Relaxed structures from a DFT study of the aqueous cleavage of the Si-N bond of Si(NH2)3-N(SiH3)2 (a cluster model of silicon nitride) by NH2OH (by its O); 3 further explicit waters

They can include metastable forms and fragments. Learned potentials proposed many of the starting structures.

The reactants' complex (21 H, 5 N, 4 O and 3 Si atoms, singlet), relaxed in B3LYP-D4 in a continuum of water:
33
pbc="F F F"
N -0.894 -0.385 -0.093
Si 0.247 0.639 -0.91
N 0.932 1.603 0.353
N 1.366 -0.369 -1.706
N -0.457 1.637 -2.155
Si -1.045 0.87 -3.606
Si -0.509 3.365 -1.957
O 0.024 -2.88 0.617
N 1.31 -2.75 1.23
O -1.765 -2.809 2.843
O -0.909 -0.252 3.615
O 1.55 -0.249 2.453
H -1.274 -0.012 0.779
H -1.677 -0.718 -0.658
H 1.795 2.107 0.147
H 0.318 2.205 0.904
H 1.795 -1.159 -1.231
H 1.981 0.005 -2.426
H -1.536 -0.491 -3.276
H -2.163 1.663 -4.174
H 0.005 0.745 -4.65
H 0.85 3.955 -1.855
H -1.181 3.945 -3.146
H -1.266 3.756 -0.741
H -0.25 -1.944 0.37
H 1.993 -3.078 0.539
H 1.318 -3.446 1.981
H -1.499 -1.918 3.164
H -1.2 -2.945 2.054
H -0.801 -0.135 4.571
H 0.013 -0.227 3.243
H 1.527 -1.134 1.994
H 1.403 0.407 1.727

The products' complex (21 H, 5 N, 4 O and 3 Si atoms, singlet), relaxed in B3LYP-D4 in a continuum of water:
33
pbc="F F F"
N -1.254 2.176 0.202
Si 0.247 1.128 -0.632
N -0.839 -0.229 -0.766
N 1.155 1.412 0.801
N -0.199 -1.852 1.685
Si -1.107 -3.321 1.589
Si 0.465 -1.116 3.105
O 1.632 0.246 -1.336
N 1.737 0.294 -2.76
O -2.203 2.891 -3.036
O 0.204 2.274 -1.877
O 2.161 -2.164 -0.178
H -0.963 3.132 0.425
H -1.595 1.761 1.075
H -1.848 -0.105 -0.762
H -0.586 -0.983 -1.401
H 0.773 1.766 1.671
H 2.091 1.037 0.916
H -0.455 -4.355 2.429
H -1.14 -3.771 0.174
H -2.517 -3.188 2.051
H 0.334 -2.098 4.213
H 1.902 -0.781 2.95
H -0.256 0.126 3.488
H 2 -1.294 -0.624
H 1.361 -0.591 -3.117
H 2.741 0.273 -2.958
H -1.32 2.703 -2.633
H -2.258 3.857 -3.068
H -0.417 -1.2 0.903
H 0.76 1.913 -2.606
H -2.062 2.26 -0.422
H 1.456 -2.201 0.498

An intermediate (21 H, 5 N, 4 O and 3 Si atoms, singlet), relaxed in B3LYP-D4 in a continuum of water:
33
pbc="F F F"
N -1.43 0.948 0.636
Si 0.119 0.407 0.045
N 0.708 2.387 0.236
N 0.718 0.513 -1.561
N 1.313 -0.037 1.275
Si 0.804 -0.098 2.925
Si 2.903 -0.448 0.738
O -0.404 -1.282 -0.127
N -1.427 -1.591 -1.076
O -2.107 -0.089 -3.322
O -2.781 2.074 -1.657
O 0.527 -3.488 1.087
H -2.081 0.243 0.976
H -1.518 1.793 1.196
H 1.691 2.51 -0.019
H 0.169 3.032 -0.351
H -2.868 -0.573 -3.676
H 0.552 -0.241 -2.22
H 0.411 1.249 3.427
H 1.918 -0.594 3.77
H -0.369 -0.988 3.124
H 3.722 -0.843 1.912
H 2.91 -1.577 -0.228
H 3.582 0.701 0.078
H 0.958 1.377 -2.035
H -1.181 -2.518 -1.435
H -2.286 -1.735 -0.532
H -1.822 -0.611 -2.514
H -2.616 1.386 -2.339
H 0.62 2.723 1.198
H -2.336 1.699 -0.858
H 1.377 -3.683 0.667
H 0.224 -2.644 0.66

An intermediate (21 H, 5 N, 4 O and 3 Si atoms, singlet), relaxed in B3LYP-D4 in a continuum of water:
33
pbc="F F F"
N -0.691 -1.483 0.633
Si 0.033 0.349 0.28
N 0.829 2.195 0.063
N -1.225 0.726 -0.983
N 1.254 -0.345 -0.922
Si 2.887 -0.451 -0.356
Si 0.802 -1 -2.444
O 1.303 -0.041 1.481
N 1.316 0.619 2.74
O -3.342 -0.928 -1.26
O -1.034 0.977 1.522
O -3.577 -0.061 1.492
H -1.547 -1.699 0.117
H -0.912 -1.591 1.625
H 1.133 2.35 -0.902
H 1.641 2.382 0.655
H -1.847 1.468 -0.658
H -0.853 1.058 -1.873
H 3.453 0.804 0.208
H 3.728 -0.695 -1.576
H 3.234 -1.593 0.534
H 0.405 0.032 -3.447
H -0.352 -1.936 -2.338
H 1.926 -1.766 -3.044
H -3.597 -0.461 0.6
H 2.105 1.275 2.718
H -0.525 1.024 2.357
H -2.493 -0.366 -1.254
H -3.087 -1.788 -1.624
H 0.135 2.915 0.277
H 1.574 -0.098 3.423
H -0.006 -2.204 0.401
H -2.669 0.328 1.556

An intermediate (21 H, 5 N, 4 O and 3 Si atoms, singlet), relaxed in B3LYP-D4 in a continuum of water:
33
pbc="F F F"
N 0.741 -0.88 -0.66
Si -0.254 0.296 0.482
N -1.238 1.676 1.544
N -1.627 0.149 -0.518
N -0.141 -0.761 1.893
Si 1.186 -0.56 2.987
Si -1.395 -1.94 2.104
O 0.939 1.491 0.466
N 2.226 1.305 -0.15
O -1.577 -1.469 -3.225
O 1.14 2.407 -2.807
O 0.628 -0.096 -3.291
H 0.365 -1.831 -0.631
H 0.757 -0.584 -1.681
H -2.121 1.317 1.919
H -0.688 1.993 2.347
H -2.506 0.631 -0.356
H -1.656 -0.423 -1.362
H 1.171 0.785 3.623
H 2.491 -0.701 2.29
H 1.104 -1.585 4.055
H -1.484 -2.852 0.934
H -2.728 -1.304 2.276
H -1.102 -2.747 3.313
H -1.335 -2.355 -2.917
H 1.304 -0.473 -3.873
H 2.151 1.818 -1.038
H -0.693 -0.966 -3.299
H 0.306 2.782 -2.491
H -1.464 2.514 0.999
H 2.85 1.856 0.446
H 1.718 -0.922 -0.36
H 0.928 1.432 -3.018
